Relaxed structures: Fm-3m BaF2(110) on F-43m InAs(110)

3 cells of BaF2(110) on 3 of InAs(110), with [1-1-2] along [1-1-2]; the film is strained by −1.1% and −1.1% in the plane and +1.1% along its normal. The learned potential PET-MAD placed the film on the substrate, for up to three pairs of terminations. DFT then relaxed up to 6 Å on each side of the interface, with the rest of the substrate held and the rest of the film rigid, and the same atoms of each slab alone.

The interface (33 As, 27 Ba, 54 F and 33 In atoms), relaxed in r2SCAN+rVV10:
147
Lattice="4.3047 6.0877 0 -8.6093 6.0877 0 0 0 56" pbc="T T F"
As -2.147 1.722 6.797
As -6.452 7.81 6.797
As -2.147 7.81 6.797
In 0.003 0.433 7.529
In -4.302 6.521 7.529
In 0.003 6.521 7.529
In -2.143 3.034 9.108
In -6.447 9.122 9.108
In -2.143 9.122 9.108
As -4.296 4.554 9.231
As 0.009 4.554 9.231
As -4.296 10.642 9.231
As -2.148 1.553 11.324
As -6.453 7.641 11.324
As -2.148 7.641 11.324
In 0.003 0.021 11.383
In -4.301 6.109 11.383
In 0.003 6.109 11.383
In -2.152 3.044 13.5
In 2.152 3.044 13.5
As -4.305 4.566 13.5
As 0 4.566 13.5
In -2.152 9.132 13.5
As -4.305 10.653 13.5
In 0 0 15.653
As -2.152 1.522 15.653
In -4.305 6.088 15.653
In 0 6.088 15.653
As -6.457 7.61 15.653
As -2.152 7.61 15.653
In -2.152 3.044 17.805
In 2.152 3.044 17.805
As -4.305 4.566 17.805
As 0 4.566 17.805
In -2.152 9.132 17.805
As -4.305 10.653 17.805
In 0 0 19.957
As -2.152 1.522 19.957
In -4.305 6.088 19.957
In 0 6.088 19.957
As -6.457 7.61 19.957
As -2.152 7.61 19.957
In -2.152 3.044 22.11
In 2.152 3.044 22.11
As -4.305 4.566 22.11
As 0 4.566 22.11
In -2.152 9.132 22.11
As -4.305 10.653 22.11
In -4.311 6.121 24.216
As -2.142 1.552 24.286
In 0.028 6.091 24.253
In 4.294 6.077 24.27
As -6.47 7.625 24.285
As -2.136 7.618 24.257
As 0.027 4.541 26.39
As -4.293 4.568 26.352
In -2.146 9.145 26.411
As -4.331 10.628 26.427
In -2.14 3.038 26.487
In -6.465 9.064 26.518
In -4.275 6.509 28.077
In -0.111 0.273 28.315
In 0.097 6.309 28.304
As -2.101 7.799 28.659
As -2.183 1.802 28.772
As -6.46 7.708 28.805
F 0.18 5.186 30.175
F 3.967 5.613 30.333
Ba 0.04 2.647 31.362
Ba -2.737 10.495 31.554
Ba -1.469 6.67 31.703
F -3.602 8.078 31.737
F -0.637 9.089 31.731
F -1.829 4.191 31.929
F -7.325 6.804 32.47
F 1.434 3.321 33.516
F -1.261 2.025 33.643
F 0.149 6.99 33.718
Ba -5.101 7.588 33.721
F -4.22 10.142 33.714
Ba -3.47 3.541 33.75
F -5.63 4.991 33.761
Ba 2.39 5.663 33.763
F -2.863 6.139 33.849
Ba 0.123 2.59 35.876
F 0.91 5.117 35.882
F 3.685 6.123 35.918
Ba -1.348 6.607 35.94
F -3.549 8.13 35.914
Ba -2.761 10.646 35.92
F -2.028 4.056 35.956
F -6.388 7.132 35.965
F -0.603 9.118 35.958
F -1.312 2.054 38.129
F 1.529 3.057 38.129
Ba -3.478 3.57 38.129
F -5.645 5.086 38.129
Ba 2.261 5.6 38.129
F -2.746 6.113 38.129
F 0.094 7.116 38.129
Ba -4.913 7.629 38.129
F -4.181 10.171 38.129
Ba 0.109 2.556 40.329
F -2.058 4.072 40.328
F 0.841 5.098 40.329
F 3.682 6.101 40.328
Ba -1.326 6.614 40.329
F -6.334 7.127 40.329
F -3.493 8.13 40.328
F -0.594 9.156 40.329
Ba -2.761 10.673 40.329
F -1.312 2.054 42.529
F 1.529 3.057 42.528
Ba -3.478 3.57 42.529
F -5.645 5.086 42.528
Ba 2.261 5.6 42.529
F -2.746 6.113 42.529
F 0.094 7.116 42.528
Ba -4.913 7.629 42.529
F -4.181 10.171 42.529
Ba 0.109 2.555 44.718
F -2.062 4.069 44.748
F 0.849 5.099 44.749
F 3.678 6.098 44.748
Ba -1.326 6.613 44.718
F -6.325 7.128 44.749
F -3.497 8.127 44.748
F -0.585 9.157 44.749
Ba -2.761 10.671 44.718
F -1.299 2.054 46.933
F 1.52 3.05 46.932
F -5.655 5.08 46.932
F -2.734 6.112 46.933
F 0.085 7.109 46.932
F -4.169 10.171 46.933
Ba -3.478 3.567 47.005
Ba 2.261 5.596 47.005
Ba -4.913 7.625 47.005
Ba 0.11 2.549 49.015
Ba -1.325 6.607 49.015
Ba -2.76 10.665 49.015
F -1.956 4.1 49.101
F 0.742 5.055 49.096
F 3.784 6.129 49.101
F -6.433 7.084 49.096
F -3.39 8.158 49.101
F -0.693 9.113 49.096

The strained slab of Fm-3m BaF2(110) alone (27 Ba and 54 F atoms), relaxed in r2SCAN+rVV10:
81
Lattice="4.3047 6.0877 0 -8.6093 6.0877 0 0 0 30.72" pbc="T T F"
F -1.983 4.093 6.6
F 0.739 5.055 6.602
F 3.757 6.122 6.6
F -6.435 7.085 6.602
F -3.418 8.151 6.6
F -0.696 9.114 6.602
Ba 0.095 2.545 6.667
Ba -1.339 6.603 6.667
Ba -2.774 10.662 6.667
Ba -3.492 3.561 8.691
Ba 2.247 5.59 8.691
Ba -4.927 7.619 8.691
F -1.312 2.049 8.757
F 1.503 3.044 8.757
F -5.671 5.073 8.757
F -2.747 6.107 8.757
F 0.068 7.102 8.757
F -4.181 10.166 8.757
F -2.076 4.063 10.945
F 0.833 5.092 10.945
F 3.663 6.093 10.945
F -6.342 7.121 10.945
F -3.511 8.122 10.945
F -0.602 9.15 10.945
Ba 0.095 2.548 10.972
Ba -1.34 6.607 10.972
Ba -2.775 10.665 10.972
F -1.326 2.049 13.16
F 1.515 3.051 13.159
Ba -3.493 3.565 13.16
F -5.659 5.081 13.159
Ba 2.247 5.594 13.16
F -2.761 6.107 13.16
F 0.08 7.11 13.159
Ba -4.928 7.623 13.16
F -4.196 10.165 13.16
Ba 0.094 2.55 15.36
F -2.072 4.066 15.359
F 0.826 5.092 15.36
F 3.667 6.095 15.359
Ba -1.341 6.609 15.36
F -6.348 7.122 15.36
F -3.507 8.125 15.359
F -0.609 9.151 15.36
Ba -2.775 10.667 15.36
F -1.326 2.049 17.56
F 1.515 3.051 17.559
Ba -3.493 3.565 17.559
F -5.659 5.081 17.559
Ba 2.247 5.594 17.559
F -2.761 6.107 17.56
F 0.08 7.11 17.559
Ba -4.928 7.623 17.559
F -4.196 10.165 17.56
Ba 0.094 2.549 19.749
Ba -1.341 6.607 19.749
Ba -2.776 10.666 19.749
F -2.076 4.063 19.779
F 0.835 5.093 19.78
F 3.664 6.092 19.779
F -6.34 7.122 19.78
F -3.511 8.121 19.779
F -0.6 9.151 19.78
F -1.314 2.048 21.964
F 1.505 3.045 21.962
Ba -3.493 3.561 22.037
F -5.669 5.074 21.962
Ba 2.247 5.59 22.037
F -2.748 6.107 21.964
F 0.07 7.103 21.962
Ba -4.927 7.619 22.037
F -4.183 10.165 21.964
Ba 0.095 2.543 24.046
Ba -1.34 6.601 24.046
Ba -2.775 10.66 24.046
F -1.97 4.094 24.132
F 0.728 5.049 24.127
F 3.77 6.124 24.132
F -6.447 7.078 24.127
F -3.405 8.153 24.132
F -0.707 9.107 24.127
